Relaxed structures from a DFT study of these cases:
- Ti on In's site with added H near the interface of amorphous HfO2 on amorphous In2O3
- Ti on In's site near the interface of amorphous HfO2 on amorphous In2O3

They can include metastable forms and reference structures, such as a clean host or a free molecule. Learned potentials proposed many of the starting structures, and made any amorphous part.

A periodic cell (HHf40In51O158Ti, charge +4), relaxed in r2SCAN:
251
Lattice="11 0 0 0 11 0 0 0 26.2338" pbc="T T T"
O 10.901 9.52 0.019
Hf 5.398 5.5 0.173
O 9.527 7.226 0.317
Hf 7.74 8.225 0.266
O 5.845 9.517 0.256
O 10.942 4.589 0.411
O 1.106 0.866 0.541
In 9.817 0.247 0.623
O 3.787 6.539 0.584
O 7.726 0.91 0.734
In 1.707 5.749 0.746
O 2.724 3.729 0.975
O 2.803 9.716 1.138
In 0.772 2.91 1.339
In 5.748 0.39 1.393
In 4.355 8.362 1.431
O 3.808 1.324 1.588
O 8.685 9.464 1.71
O 9.931 2.005 1.855
O 6.593 7.506 1.875
In 10.673 8.44 1.945
In 7.959 2.867 1.977
O 5.573 4.729 1.991
O 1.422 7.355 2.181
In 2.161 0.207 2.453
O 6.121 2.101 2.632
In 4.227 3.143 2.654
O 1.002 4.839 2.86
O 8.244 4.677 3.111
O 0.216 10.283 3.111
O 1.384 2.016 3.26
O 5.647 10.226 3.268
In 6.499 5.978 3.39
O 4.242 7.555 3.409
In 7.446 9.075 3.356
In 10.143 5.436 3.579
O 9.834 7.537 3.721
In 2.384 6.524 3.809
In 10.341 1.446 3.876
O 8.299 1.923 4.043
O 3.517 4.553 4.14
In 6.387 0.956 4.54
O 2.718 10.615 4.506
O 4.384 2.018 4.631
In 1.592 3.663 4.599
O 7.035 7.538 4.693
O 10.439 3.491 4.784
In 4.253 9.106 4.839
O 7.861 10.327 5.029
In 0.829 9.663 5.053
In 8.268 3.642 5.306
O 6.394 4.957 5.313
O 2.256 8.12 5.334
O 1.3 5.649 5.53
O 10.76 0.546 5.704
O 9.178 5.567 5.659
In 8.927 7.61 5.7
In 4.775 3.72 5.789
In 3.248 0.931 6.115
O 6.778 2.392 6.19
O 5.148 10.764 6.216
O 1.912 2.646 6.41
O 10.378 8.948 6.491
O 4.653 7.973 6.642
In 9.036 10.655 6.654
In 10.762 4.963 6.889
In 6.078 6.39 6.862
In 2.65 6.763 6.986
O 4.226 5.258 7.196
O 7.503 7.971 7.319
In 0.39 1.697 7.492
O 4.27 2.377 7.492
O 9.736 3.168 7.521
O 1.97 10.954 7.602
In 5.776 9.42 7.784
In 6.093 1.432 7.867
O 1.538 5.038 8.101
O 7.507 10.821 8.248
O 10.065 6.452 8.252
O 10.262 0.152 8.351
In 2.977 3.664 8.486
In 0.471 9.316 8.504
O 7.259 5.324 8.59
O 1.742 7.709 8.599
O 4.833 0.036 9.102
In 8.325 7.208 9.095
In 8.755 3.659 9.341
O 5.689 7.92 9.268
O 1.517 2.238 9.35
In 2.7 0.426 9.58
O 6.667 2.499 9.585
In 0.674 6.102 9.645
O 9.632 8.892 9.671
In 8.93 10.99 9.943
In 6.008 4.522 10.072
O 4.022 4.285 10.153
O 10.38 4.547 10.251
O 1.383 10.041 10.384
O 9.416 1.945 10.618
In 5.505 1.011 10.865
Ti 5.464 7.839 10.984
In 0.396 2.906 11.097
O 7.675 7.567 11.15
O 7.732 4.359 11.337
O 3.65 7.537 11.253
O 3.548 1.269 11.351
O 0.489 7.171 11.414
O 1.671 4.712 11.567
O 5.649 6.052 11.608
In 9.681 8.292 11.748
O 5.526 9.717 11.726
In 1.954 8.662 11.801
In 3.607 5.378 11.974
O 8.944 10.274 11.954
O 6.949 1.094 12.222
H 4.729 9.76 12.302
In 8.331 2.678 12.437
In 7.566 6.004 12.675
O 0.916 1.551 12.76
O 10.226 3.673 12.936
In 0.15 5.52 12.857
In 2.978 2.296 13.113
O 4.486 3.726 13.111
O 0.242 9.045 13.227
O 9.427 6.835 13.291
In 7.24 10.316 13.278
O 3.219 9.195 13.424
In 10.398 10.914 13.409
O 6.115 8.506 13.818
O 9.251 1.525 14.01
O 3.641 6.227 13.993
O 7.194 3.289 14.195
O 1.646 3.834 14.202
O 6.57 5.877 14.484
O 3.709 0.977 14.574
Hf 0.119 2.611 14.602
O 8.881 9.411 14.604
O 0.668 6.318 14.747
Hf 4.231 8.037 14.749
Hf 5.448 4.123 14.848
In 2.24 10.464 14.809
O 6.925 0.292 15.124
Hf 10.453 7.973 15.127
O 0.499 0.516 15.174
O 6.289 8.403 15.303
Hf 2.366 5.409 15.497
Hf 7.986 2.119 15.676
O 9.667 3.532 15.692
O 1.244 8.792 15.672
O 3.606 3.819 15.902
O 9.13 6.384 16.143
O 3.844 9.673 16.087
Hf 4.935 0.613 16.233
O 5.916 2.515 16.286
Hf 7.152 6.68 16.37
O 3.359 7.095 16.352
Hf 8.13 10.001 16.504
O 9.213 0.72 16.62
O 0.942 2.464 16.587
O 5.728 5.235 16.685
O 9.883 8.915 16.915
Hf 9.387 4.676 17.315
Hf 0.15 0.828 17.445
O 1.766 5.016 17.371
O 7.222 8.351 17.439
Hf 2.31 8.507 17.421
O 8.055 3.151 17.531
O 6.316 10.799 17.47
O 3.589 1.081 17.59
Hf 2.6 3.097 17.671
O 1.353 10.29 17.973
Hf 6.282 3.934 18.068
O 0.775 7.406 18.115
O 7.658 5.592 18.217
O 4.441 3.341 18.553
O 10.632 4.435 18.785
O 8.543 10.133 18.773
O 10.071 1.539 19.029
O 1.506 1.646 18.954
Hf 10.183 8.591 18.977
Hf 6.545 9.639 19.098
O 3.21 9.011 19.206
Hf 2.929 0.112 19.433
Hf 1.263 5.78 19.377
O 5.826 7.838 19.509
O 2.159 3.857 19.625
O 3.189 6.244 19.604
O 8.988 7.29 19.804
O 4.979 10.729 19.875
O 6.133 4.477 20.09
Hf 0.236 2.911 20.15
Hf 7.132 6.408 20.273
Hf 8.945 0.528 20.41
O 10.543 9.971 20.37
Hf 4.112 3.624 20.526
O 7.218 1.775 20.553
O 0.443 7.487 20.594
Hf 4.04 7.623 20.61
O 3.658 1.663 20.796
O 7.211 10.209 21.012
O 0.327 4.924 21.162
O 1.978 10.687 21.23
O 9.586 2.451 21.323
O 8.476 5.12 21.253
Hf 5.655 0.747 21.534
O 5.483 6.616 21.629
Hf 7.496 3.457 21.807
Hf 0.878 9.091 21.837
O 3.22 4.697 21.949
Hf 9.892 6.536 21.869
O 1.101 2.448 21.978
O 7.831 7.549 21.993
O 5.401 2.829 22.121
O 2.754 7.978 22.119
O 9.281 0.123 22.369
O 10.014 8.521 22.678
O 4.274 10.88 22.707
Hf 2.506 1.05 22.819
Hf 8.041 9.544 22.889
Hf 1.329 4.434 23.011
O 6.521 4.746 23.206
O 0.552 6.42 23.237
Hf 10.245 1.744 23.273
O 6.781 0.29 23.471
O 8.235 2.744 23.487
Hf 6.621 6.745 23.487
Hf 4.468 4.379 23.566
O 6.186 8.782 23.649
O 0.825 0.525 23.763
O 3.006 2.81 23.793
O 9.077 6.286 23.915
O 1.177 8.978 23.895
O 10.77 3.622 23.988
Hf 2.658 7.281 24.119
O 4.687 6.351 24.187
O 2.542 5.219 24.432
Hf 5.052 10.284 24.528
Hf 10.464 7.867 24.739
O 3.157 0.422 24.838
O 8.588 9.039 24.816
O 9.369 1.093 25.003
O 3.554 8.899 24.964
Hf 7.438 1.76 25.08
In 9.401 4.694 25.274
O 4.976 3.819 25.461
O 5.499 1.111 25.554
O 6.89 6.588 25.586
O 1.258 7.295 25.64
Hf 1.806 10.111 25.584
In 3.535 2.234 25.861
O 7.865 3.558 26.14

A periodic cell (HHf40In51O158Ti, charge +4), relaxed in r2SCAN:
251
Lattice="11 0 0 0 11 0 0 0 26.2338" pbc="T T T"
O 10.9 9.514 0.022
Hf 5.406 5.49 0.181
O 9.526 7.216 0.317
Hf 7.739 8.217 0.27
O 5.843 9.509 0.261
O 10.941 4.586 0.431
O 1.107 0.86 0.541
In 9.816 0.24 0.622
O 3.793 6.525 0.592
O 7.729 0.903 0.737
In 1.713 5.744 0.75
O 2.728 3.721 0.975
O 2.805 9.715 1.134
In 0.779 2.9 1.337
In 5.752 0.383 1.4
In 4.35 8.354 1.429
O 3.814 1.319 1.593
O 8.689 9.45 1.716
O 9.935 1.996 1.857
O 6.596 7.488 1.875
In 10.682 8.432 1.945
In 7.965 2.858 1.988
O 5.588 4.713 1.995
O 1.438 7.359 2.179
In 2.166 0.2 2.453
O 6.132 2.089 2.645
In 4.238 3.133 2.66
O 1.034 4.845 2.869
O 8.264 4.667 3.111
O 0.222 10.275 3.115
O 1.393 2.01 3.256
O 5.657 10.221 3.27
In 6.527 5.955 3.393
O 4.239 7.557 3.407
In 7.442 9.066 3.355
In 10.162 5.412 3.581
O 9.872 7.514 3.725
In 2.39 6.518 3.812
In 10.351 1.435 3.874
O 8.311 1.912 4.062
O 3.539 4.545 4.146
O 2.723 10.607 4.503
In 6.399 0.943 4.556
O 4.393 2.009 4.638
In 1.616 3.65 4.601
O 7.06 7.52 4.685
O 10.46 3.486 4.765
In 4.259 9.097 4.84
O 7.877 10.3 5.04
In 0.846 9.658 5.057
In 8.3 3.618 5.344
O 6.426 4.94 5.321
O 2.267 8.11 5.357
O 1.331 5.634 5.543
O 10.769 0.534 5.702
O 9.202 5.556 5.685
In 8.956 7.604 5.68
In 4.802 3.707 5.793
In 3.265 0.917 6.119
O 6.784 2.374 6.207
O 5.152 10.738 6.186
O 1.923 2.63 6.413
O 10.414 8.934 6.505
O 4.683 7.952 6.63
In 9.055 10.639 6.661
In 10.796 4.957 6.905
In 6.109 6.378 6.869
In 2.682 6.739 6.989
O 4.254 5.24 7.202
O 7.55 7.965 7.31
In 0.399 1.676 7.485
O 4.28 2.361 7.499
O 9.738 3.153 7.475
O 1.979 10.93 7.598
In 5.819 9.422 7.744
In 6.109 1.458 7.921
O 1.571 5.033 8.111
O 10.2 6.517 8.236
O 7.519 10.826 8.246
O 10.282 0.126 8.356
In 2.999 3.649 8.492
In 0.493 9.25 8.513
O 7.278 5.345 8.592
O 1.888 7.689 8.694
In 8.416 7.163 9.046
O 4.826 0.023 9.066
O 5.687 7.931 9.224
O 1.514 2.241 9.349
In 8.718 3.578 9.298
In 2.686 0.427 9.571
O 6.753 2.568 9.558
In 0.716 6.041 9.701
O 9.644 8.873 9.679
In 8.946 10.966 9.941
H 3.215 7.626 10.046
O 4.034 4.343 10.143
In 6.026 4.558 10.109
O 10.337 4.505 10.171
O 1.367 10.036 10.374
O 9.403 1.919 10.637
In 5.493 0.723 10.93
O 3.536 7.619 10.981
Ti 5.713 7.954 10.951
In 0.361 2.901 11.091
O 7.697 7.483 11.088
O 3.559 1.249 11.325
O 7.696 4.402 11.394
O 0.459 7.18 11.431
O 1.635 4.764 11.505
O 5.894 9.667 11.573
O 5.582 6.162 11.665
In 9.645 8.288 11.759
In 1.883 8.718 11.867
In 3.595 5.373 11.969
O 8.927 10.28 11.956
O 6.865 1.172 12.296
In 8.297 2.695 12.432
In 7.502 5.998 12.745
O 0.923 1.569 12.757
O 10.215 3.685 12.911
In 0.132 5.533 12.882
In 2.991 2.267 13.085
O 4.451 3.751 13.139
O 0.194 9.045 13.248
O 9.372 6.84 13.302
In 7.19 10.329 13.257
O 3.152 9.155 13.447
In 10.331 10.903 13.458
O 6.114 8.523 13.848
O 3.494 6.307 13.906
O 9.24 1.56 14.007
O 7.212 3.36 14.229
O 1.625 3.874 14.169
O 6.428 5.926 14.518
O 3.689 0.979 14.578
Hf 0.121 2.622 14.586
O 8.87 9.437 14.604
Hf 4.23 8.036 14.716
O 0.603 6.311 14.785
In 2.223 10.463 14.821
Hf 5.428 4.105 14.885
O 6.917 0.305 15.126
Hf 10.414 7.98 15.145
O 0.483 0.523 15.167
O 6.305 8.438 15.333
Hf 2.333 5.425 15.485
Hf 7.982 2.124 15.675
O 9.68 3.538 15.697
O 1.208 8.796 15.687
O 3.579 3.838 15.899
O 9.063 6.384 16.135
O 3.83 9.668 16.075
Hf 4.923 0.601 16.23
O 5.905 2.505 16.291
O 3.362 7.09 16.328
Hf 7.099 6.687 16.406
Hf 8.098 10.003 16.503
O 9.202 0.716 16.616
O 0.953 2.462 16.569
O 5.71 5.205 16.723
O 9.846 8.904 16.923
Hf 9.372 4.684 17.31
Hf 0.143 0.837 17.44
O 1.748 5.026 17.365
Hf 2.304 8.503 17.409
O 8.055 3.151 17.528
O 7.204 8.354 17.468
O 6.298 10.795 17.476
O 3.581 1.081 17.587
Hf 2.589 3.108 17.669
O 1.344 10.294 17.963
Hf 6.283 3.915 18.098
O 0.762 7.413 18.115
O 7.641 5.587 18.24
O 4.431 3.334 18.559
O 10.618 4.44 18.781
O 8.529 10.142 18.779
O 1.497 1.654 18.949
O 10.062 1.542 19.028
Hf 10.169 8.595 18.982
Hf 6.534 9.643 19.109
O 3.2 9.014 19.196
Hf 2.919 0.114 19.428
Hf 1.248 5.787 19.375
O 5.814 7.841 19.52
O 2.147 3.865 19.623
O 3.174 6.252 19.598
O 8.977 7.293 19.812
O 4.965 10.732 19.882
Hf 0.224 2.916 20.149
O 6.117 4.474 20.108
Hf 7.12 6.409 20.282
Hf 8.937 0.532 20.412
O 10.533 9.976 20.372
O 7.206 1.78 20.549
Hf 4.098 3.621 20.531
O 0.433 7.491 20.595
Hf 4.027 7.627 20.609
O 3.643 1.663 20.802
O 7.201 10.213 21.021
O 0.315 4.926 21.162
O 1.97 10.687 21.227
O 9.577 2.454 21.323
O 8.466 5.12 21.257
Hf 5.647 0.747 21.541
O 5.468 6.62 21.634
Hf 7.485 3.458 21.813
Hf 0.869 9.094 21.839
Hf 9.884 6.536 21.872
O 1.092 2.451 21.978
O 3.21 4.699 21.951
O 7.822 7.549 22
O 5.391 2.825 22.129
O 2.744 7.982 22.118
O 9.273 0.126 22.372
O 10.006 8.521 22.681
O 4.267 10.878 22.71
Hf 2.5 1.051 22.817
Hf 8.036 9.546 22.895
Hf 1.321 4.434 23.013
O 6.511 4.747 23.206
O 0.551 6.422 23.236
Hf 10.239 1.747 23.274
O 6.774 0.29 23.477
O 8.228 2.742 23.49
Hf 6.607 6.747 23.489
Hf 4.459 4.379 23.57
O 6.182 8.783 23.655
O 0.819 0.525 23.76
O 3 2.808 23.794
O 9.08 6.283 23.918
O 1.17 8.977 23.897
O 10.764 3.624 23.996
Hf 2.651 7.278 24.117
O 4.677 6.352 24.189
O 2.535 5.216 24.435
Hf 5.047 10.283 24.532
Hf 10.461 7.864 24.741
O 3.153 0.421 24.838
O 8.585 9.037 24.821
O 9.366 1.093 25.005
O 3.549 8.896 24.964
Hf 7.436 1.76 25.086
In 9.402 4.7 25.289
O 4.978 3.815 25.461
O 5.498 1.107 25.562
O 6.888 6.583 25.585
O 1.255 7.289 25.642
Hf 1.804 10.109 25.584
In 3.538 2.229 25.864
O 7.866 3.556 26.149

A periodic cell (HHf40In51O158Ti, charge +4), relaxed in r2SCAN:
251
Lattice="11 0 0 0 11 0 0 0 26.2338" pbc="T T T"
O 10.888 9.512 0.016
Hf 7.717 8.177 0.246
Hf 5.484 5.536 0.265
O 9.524 7.203 0.313
O 5.841 9.501 0.254
O 10.948 4.586 0.41
O 1.077 0.858 0.548
In 9.829 0.247 0.637
O 3.807 6.507 0.55
O 7.734 0.886 0.741
In 1.738 5.724 0.694
O 2.711 3.708 0.984
O 2.792 9.714 1.126
In 0.759 2.908 1.348
In 5.739 0.372 1.388
In 4.318 8.336 1.417
O 3.796 1.307 1.584
O 6.465 7.287 1.683
O 8.651 9.388 1.705
O 9.912 2.013 1.873
In 10.692 8.392 1.917
In 7.934 2.868 1.999
O 5.564 4.663 2.043
O 1.473 7.336 2.135
In 2.139 0.197 2.447
O 6.108 2.062 2.64
In 4.203 3.114 2.665
O 0.987 4.83 2.869
O 8.209 4.684 3.136
O 0.186 10.264 3.069
O 5.632 10.202 3.25
O 1.37 2.007 3.264
In 6.422 5.995 3.417
O 4.256 7.52 3.41
In 7.473 9.168 3.368
In 10.126 5.422 3.584
In 2.364 6.499 3.798
O 9.958 7.534 3.764
In 10.322 1.468 3.894
O 8.275 1.937 4.064
O 3.503 4.544 4.148
O 2.684 10.595 4.495
In 6.346 0.966 4.557
O 4.356 2.013 4.637
In 1.58 3.655 4.604
O 7.1 7.58 4.578
O 10.426 3.492 4.807
In 4.227 9.083 4.835
In 0.784 9.621 5.005
O 7.827 10.378 5.048
In 8.218 3.663 5.301
O 2.236 8.103 5.314
O 6.348 5.013 5.357
O 1.287 5.639 5.539
O 10.755 0.53 5.692
O 9.152 5.555 5.656
In 8.918 7.591 5.698
In 4.75 3.718 5.802
In 3.222 0.91 6.114
O 6.723 2.42 6.197
O 5.107 10.729 6.182
O 1.901 2.633 6.405
O 10.352 8.952 6.485
O 4.628 7.94 6.643
In 9.026 10.668 6.656
In 10.737 4.935 6.877
In 6.018 6.35 6.999
In 2.608 6.757 6.983
O 4.164 5.23 7.229
O 7.478 7.951 7.282
In 0.381 1.702 7.49
O 4.242 2.363 7.507
O 9.716 3.15 7.53
O 1.952 10.958 7.615
In 5.765 9.419 7.759
In 6.083 1.473 7.915
O 1.5 5.022 8.107
O 10.017 6.438 8.226
O 7.486 10.836 8.237
O 10.244 0.167 8.345
In 2.975 3.684 8.506
In 0.453 9.334 8.481
O 7.2 5.333 8.635
O 1.701 7.707 8.601
O 4.808 0.03 9.076
In 8.291 7.216 9.086
In 8.719 3.626 9.345
O 5.713 7.952 9.263
O 1.512 2.252 9.363
In 2.688 0.453 9.581
O 6.729 2.519 9.595
In 0.608 6.096 9.622
O 9.613 8.898 9.653
In 8.918 10.988 9.935
O 4.005 4.302 10.185
In 5.997 4.503 10.167
O 10.338 4.537 10.254
O 1.336 10.081 10.366
O 9.421 1.927 10.646
In 5.514 0.748 10.919
Ti 5.481 7.947 11.003
In 0.383 2.914 11.102
O 7.705 7.528 11.147
O 3.623 7.605 11.262
O 3.568 1.203 11.382
O 7.72 4.37 11.393
O 0.437 7.158 11.394
O 1.654 4.718 11.584
O 5.627 6.119 11.644
In 9.645 8.292 11.741
In 1.895 8.652 11.717
O 5.723 9.679 11.691
O 8.944 10.288 11.95
In 3.582 5.459 11.964
O 6.899 1.14 12.289
In 8.322 2.672 12.445
In 7.533 6.023 12.701
O 0.934 1.554 12.771
O 10.23 3.666 12.946
In 0.123 5.523 12.857
H 3.946 9.822 12.887
In 3.007 2.324 13.085
O 4.459 3.815 13.151
O 0.254 9.04 13.203
O 9.414 6.846 13.315
In 7.212 10.297 13.251
O 3.232 9.353 13.369
In 10.412 10.923 13.366
O 6.045 8.535 13.888
O 9.262 1.524 14.013
O 3.465 6.367 13.956
O 7.221 3.318 14.226
O 1.662 3.829 14.215
O 6.498 5.907 14.502
O 3.728 0.999 14.574
Hf 0.129 2.608 14.598
O 8.87 9.387 14.589
O 0.615 6.275 14.779
Hf 4.214 8.031 14.824
Hf 5.469 4.111 14.876
In 2.232 10.554 14.932
O 6.943 0.286 15.126
Hf 10.468 7.972 15.102
O 0.447 0.5 15.181
O 6.254 8.397 15.365
Hf 2.349 5.401 15.49
O 1.363 8.728 15.583
Hf 8.009 2.111 15.678
O 9.694 3.521 15.706
O 3.619 3.843 15.919
O 9.118 6.382 16.145
O 3.849 9.684 16.072
Hf 4.976 0.624 16.235
O 5.935 2.5 16.304
Hf 7.153 6.675 16.391
O 3.434 7.062 16.418
Hf 8.15 9.993 16.485
O 9.214 0.717 16.634
O 0.981 2.435 16.579
O 5.755 5.204 16.711
O 9.942 8.939 16.881
Hf 9.399 4.676 17.316
O 1.751 5.012 17.365
Hf 2.316 8.479 17.434
Hf 0.151 0.833 17.457
O 8.077 3.145 17.534
O 7.294 8.344 17.456
O 6.326 10.776 17.469
O 3.614 1.085 17.586
Hf 2.616 3.105 17.679
O 1.395 10.299 17.893
Hf 6.307 3.913 18.096
O 0.768 7.404 18.094
O 7.672 5.583 18.234
O 4.455 3.336 18.569
O 10.638 4.431 18.788
O 8.57 10.137 18.77
O 1.52 1.643 18.961
O 10.081 1.551 19.038
Hf 10.178 8.593 18.965
Hf 6.574 9.637 19.101
O 3.214 9.029 19.19
Hf 2.954 0.123 19.432
Hf 1.26 5.779 19.376
O 5.835 7.84 19.476
O 2.173 3.865 19.629
O 3.177 6.276 19.573
O 8.992 7.296 19.803
O 4.998 10.72 19.884
O 6.147 4.468 20.106
Hf 0.249 2.913 20.161
Hf 7.144 6.407 20.264
O 10.573 9.976 20.342
Hf 8.961 0.534 20.418
Hf 4.131 3.622 20.547
O 7.234 1.781 20.556
O 0.447 7.486 20.57
Hf 4.046 7.638 20.585
O 3.676 1.661 20.795
O 7.236 10.214 21.011
O 0.331 4.918 21.161
O 8.486 5.12 21.248
O 1.99 10.697 21.228
O 9.602 2.45 21.336
Hf 5.673 0.746 21.545
O 5.483 6.622 21.579
Hf 7.502 3.464 21.82
Hf 0.891 9.09 21.821
Hf 9.909 6.531 21.867
O 1.122 2.451 21.982
O 3.236 4.705 21.96
O 7.834 7.548 21.991
O 5.415 2.818 22.134
O 2.767 8.008 22.091
O 9.307 0.118 22.371
O 10.022 8.519 22.661
O 4.283 10.894 22.715
Hf 2.519 1.056 22.826
Hf 8.054 9.544 22.89
Hf 1.349 4.437 23.014
O 6.509 4.761 23.184
O 0.628 6.446 23.19
Hf 10.258 1.75 23.285
Hf 6.564 6.771 23.443
O 6.798 0.299 23.475
O 8.248 2.763 23.506
Hf 4.474 4.393 23.606
O 6.175 8.807 23.621
O 0.84 0.541 23.783
O 3.026 2.816 23.8
O 9.178 6.271 23.901
O 1.171 8.995 23.88
O 10.788 3.628 23.989
O 4.644 6.398 24.102
Hf 2.648 7.284 24.091
O 2.536 5.216 24.462
Hf 5.047 10.287 24.535
Hf 10.468 7.864 24.728
O 8.576 9.007 24.806
O 3.164 0.434 24.852
O 3.54 8.909 24.949
O 9.379 1.09 25.009
Hf 7.452 1.756 25.091
In 9.405 4.692 25.279
O 4.992 3.876 25.503
O 6.929 6.553 25.482
O 5.508 1.123 25.558
O 1.253 7.298 25.626
Hf 1.796 10.122 25.57
In 3.562 2.254 25.867
O 7.868 3.558 26.16

A periodic cell (HHf40In51O158Ti, charge +4), relaxed in r2SCAN:
251
Lattice="11 0 0 0 11 0 0 0 26.2338" pbc="T T T"
O 10.897 9.519 0.015
Hf 5.426 5.489 0.193
O 9.526 7.212 0.304
Hf 7.736 8.214 0.255
O 5.844 9.51 0.26
O 10.939 4.592 0.448
O 1.105 0.862 0.539
In 9.812 0.24 0.616
O 3.804 6.514 0.587
O 7.728 0.905 0.738
In 1.723 5.742 0.718
O 2.727 3.72 0.973
O 2.805 9.725 1.123
In 0.781 2.896 1.327
In 5.752 0.386 1.396
In 4.34 8.354 1.408
O 3.816 1.322 1.593
O 8.686 9.438 1.711
O 9.933 1.997 1.85
O 6.592 7.464 1.856
In 10.682 8.428 1.931
In 7.967 2.865 1.997
O 5.595 4.701 2.004
O 1.447 7.37 2.141
In 2.166 0.2 2.447
O 6.136 2.085 2.651
In 4.239 3.128 2.664
O 1.066 4.871 2.882
O 8.286 4.683 3.085
O 0.218 10.277 3.105
O 1.401 2.015 3.248
In 7.42 9.059 3.331
O 5.651 10.223 3.265
In 6.551 5.934 3.394
O 4.231 7.563 3.389
In 10.173 5.406 3.584
O 9.918 7.517 3.738
In 2.386 6.517 3.772
In 10.353 1.436 3.859
O 8.314 1.921 4.081
O 3.56 4.53 4.166
O 2.711 10.599 4.5
In 6.406 0.934 4.553
O 4.4 1.978 4.643
In 1.622 3.649 4.603
O 10.468 3.486 4.725
O 7.068 7.514 4.663
In 4.257 9.086 4.834
In 0.838 9.651 5.044
O 7.872 10.283 5.027
O 6.474 4.912 5.331
O 2.265 8.095 5.342
In 8.348 3.597 5.408
O 1.349 5.621 5.556
O 10.754 0.54 5.691
O 9.234 5.575 5.707
In 8.952 7.623 5.658
In 4.849 3.664 5.792
In 3.253 0.9 6.116
O 6.787 2.334 6.229
O 5.125 10.679 6.193
O 1.925 2.642 6.421
O 10.413 8.954 6.512
O 4.691 7.88 6.606
In 9.028 10.662 6.651
In 6.155 6.334 6.9
In 2.77 6.665 6.891
In 10.815 5.032 6.959
O 4.302 5.174 7.208
O 7.574 7.949 7.303
O 9.726 3.202 7.419
In 0.379 1.702 7.46
O 4.262 2.313 7.506
O 1.931 10.923 7.58
In 5.815 9.371 7.751
In 6.086 1.422 7.949
O 1.641 5.116 8.13
O 7.488 10.794 8.246
O 10.222 0.197 8.347
O 10.283 6.599 8.312
In 3.013 3.643 8.492
In 0.412 9.317 8.491
O 7.31 5.338 8.58
O 1.952 7.764 8.581
In 8.416 7.18 9.077
O 4.793 10.978 9.077
O 5.691 7.875 9.209
H 2.66 8.036 9.194
O 1.504 2.248 9.33
In 8.704 3.549 9.278
In 2.667 0.439 9.543
O 6.774 2.584 9.514
O 9.645 8.93 9.669
In 0.74 5.966 9.776
In 8.888 10.969 9.957
O 4.041 4.333 10.145
O 10.376 4.421 10.076
In 6.039 4.548 10.102
O 1.432 9.953 10.307
O 9.396 1.9 10.64
Ti 5.447 7.905 10.946
In 5.413 0.602 10.984
In 0.346 2.866 11.101
O 7.791 7.457 11.095
O 3.567 7.578 11.101
O 3.509 1.229 11.33
O 7.733 4.377 11.364
O 0.482 7.176 11.423
O 1.635 4.753 11.516
O 5.638 6.123 11.634
O 5.842 9.591 11.598
In 9.674 8.284 11.757
In 1.938 8.688 11.87
In 3.605 5.424 11.954
O 8.933 10.267 11.967
O 6.882 1.101 12.224
In 8.275 2.666 12.416
In 7.561 6.017 12.69
O 0.924 1.569 12.765
O 10.209 3.685 12.891
In 0.158 5.521 12.931
In 2.981 2.293 13.086
O 4.441 3.764 13.115
O 0.222 9.053 13.232
In 7.187 10.275 13.244
O 9.432 6.84 13.336
O 3.152 9.183 13.478
In 10.321 10.889 13.475
O 6.108 8.481 13.85
O 9.237 1.559 13.999
O 3.589 6.272 13.961
O 7.166 3.284 14.189
O 1.604 3.894 14.177
O 6.554 5.875 14.5
O 3.689 0.998 14.574
Hf 0.105 2.625 14.585
O 8.87 9.421 14.607
Hf 4.22 8.06 14.736
Hf 5.435 4.123 14.848
O 0.657 6.338 14.799
In 2.218 10.488 14.828
O 6.91 0.289 15.109
O 0.472 0.535 15.175
Hf 10.427 7.975 15.151
O 6.289 8.409 15.336
Hf 2.367 5.428 15.505
Hf 7.968 2.118 15.666
O 9.653 3.548 15.676
O 1.207 8.822 15.692
O 3.584 3.824 15.893
O 3.828 9.692 16.094
Hf 4.921 0.615 16.227
O 9.106 6.392 16.158
O 5.901 2.517 16.287
O 3.352 7.111 16.348
Hf 7.126 6.683 16.386
Hf 8.099 10.004 16.501
O 9.194 0.721 16.612
O 0.931 2.478 16.574
O 5.706 5.229 16.695
O 9.853 8.922 16.925
Hf 9.373 4.678 17.31
Hf 0.132 0.844 17.442
O 1.765 5.029 17.378
Hf 2.295 8.521 17.413
O 8.044 3.153 17.52
O 7.215 8.354 17.462
O 6.301 10.805 17.469
O 3.576 1.092 17.588
Hf 2.586 3.105 17.67
O 1.338 10.308 17.974
Hf 6.27 3.929 18.072
O 0.761 7.417 18.113
O 7.641 5.588 18.225
O 4.425 3.348 18.556
O 10.622 4.443 18.78
O 8.527 10.149 18.779
O 1.491 1.662 18.949
O 10.055 1.552 19.028
Hf 10.167 8.599 18.977
Hf 6.534 9.65 19.101
O 3.192 9.022 19.205
Hf 2.916 0.124 19.429
Hf 1.251 5.79 19.374
O 5.815 7.849 19.513
O 2.146 3.867 19.63
O 3.179 6.248 19.605
O 8.98 7.291 19.808
O 4.965 10.741 19.875
O 6.119 4.479 20.093
Hf 0.223 2.923 20.151
Hf 7.121 6.412 20.268
Hf 8.934 0.537 20.412
O 10.531 9.98 20.368
Hf 4.097 3.637 20.528
O 7.207 1.784 20.554
O 0.434 7.494 20.591
Hf 4.029 7.633 20.602
O 3.644 1.674 20.799
O 7.198 10.219 21.018
O 0.31 4.93 21.163
O 1.964 10.701 21.229
O 9.576 2.461 21.325
O 8.461 5.126 21.254
Hf 5.643 0.756 21.534
O 5.471 6.619 21.622
Hf 7.483 3.464 21.811
Hf 0.868 9.099 21.829
Hf 9.883 6.541 21.865
O 1.089 2.459 21.984
O 3.207 4.707 21.958
O 7.82 7.557 21.992
O 5.389 2.836 22.124
O 2.747 7.994 22.111
O 9.275 0.132 22.373
O 10.006 8.527 22.674
O 4.266 10.885 22.707
Hf 2.498 1.059 22.818
Hf 8.034 9.552 22.89
Hf 1.318 4.442 23.015
O 6.509 4.751 23.208
O 0.559 6.433 23.227
Hf 10.237 1.757 23.275
O 6.773 0.297 23.477
O 8.226 2.748 23.489
Hf 6.598 6.753 23.473
Hf 4.458 4.385 23.573
O 6.18 8.789 23.652
O 0.819 0.539 23.771
O 3.002 2.815 23.798
O 9.091 6.288 23.912
O 1.17 8.989 23.886
O 10.763 3.634 24.005
Hf 2.652 7.285 24.104
O 4.668 6.363 24.17
O 2.527 5.222 24.447
Hf 5.048 10.291 24.527
Hf 10.462 7.87 24.728
O 3.156 0.427 24.837
O 8.586 9.042 24.815
O 9.364 1.102 25.005
O 3.548 8.9 24.96
Hf 7.436 1.769 25.086
In 9.402 4.715 25.299
O 4.981 3.825 25.465
O 5.499 1.113 25.562
O 6.891 6.583 25.567
O 1.256 7.3 25.63
Hf 1.8 10.117 25.573
In 3.543 2.234 25.862
O 7.864 3.566 26.153
